Tetragonal RbCuAlN2 from first principles

The formula and the starting structure were drawn at random, so another structure may well be more stable.

How was it computed?
PBEsol: plane-wave DFT, gave the structure
PET-OMat-S: machine-learned potential, relaxed for itself
r2SCAN: meta-GGA DFT, at the PBEsol geometry
HSEsol: hybrid DFT, at the PBEsol geometry

Computing times, on virtual CPUs of a shared Intel Xeon (Granite Rapids) server
Method | k-points | One run
PBEsol | 11×11×7 | 1.9 min on 2 CPUs
r2SCAN | 11×11×7 | 3.3 min on 1 CPU
HSEsol | 6×6×4 | 5 min on 2 CPUs
PET-OMat-S | n/a | under 1 s on 1 CPU
One run is the wall time to compute the 5-atom cell from scratch, at fixed geometry with those k-points, plus any analysis of its bands, orbitals and charges, which differs between methods.

A machine-learned potential finds that this structure, once disturbed, distorts and gains at least 17 meV per atom. The density of states is a broadened average over interpolated bands, and can be 20% or more from the value at the Fermi level itself. The spins were started parallel, and another order may lie lower.

What does the calculation predict?
Property | Method and value
Formation energy (eV/atom) | PBEsol gives −0.175, PET-OMat-S gives −0.172
Spin moment per atom (μB) | PBEsol gives 0.12, r2SCAN gives 0.19, HSEsol gives 0.20
Volume per atom (Å³) | PBEsol gives 16.52, PET-OMat-S gives 17.00
Density of states at E_F (states/eV per atom) | PBEsol gives 0.52, r2SCAN gives 0.13

It has no band gap in PBEsol, and the states at the Fermi level are mainly N p and Cu d.

What is known of its stability?
At 0 K, PET-OMat-S finds almost no stiffness against one strain.

Where are the atoms?
The crystal is tetragonal (P-4m2). Its primitive cell in POSCAR format:
RbCuAlN2
1.0
-3.6413 0 0
0 -3.6413 0
0 0 6.2314
N Al Cu Rb
2 1 1 1
Direct
0.5 0 0.8815
0 0.5 0.1185
0.5 0.5 0
0 0 0
0 0 0.5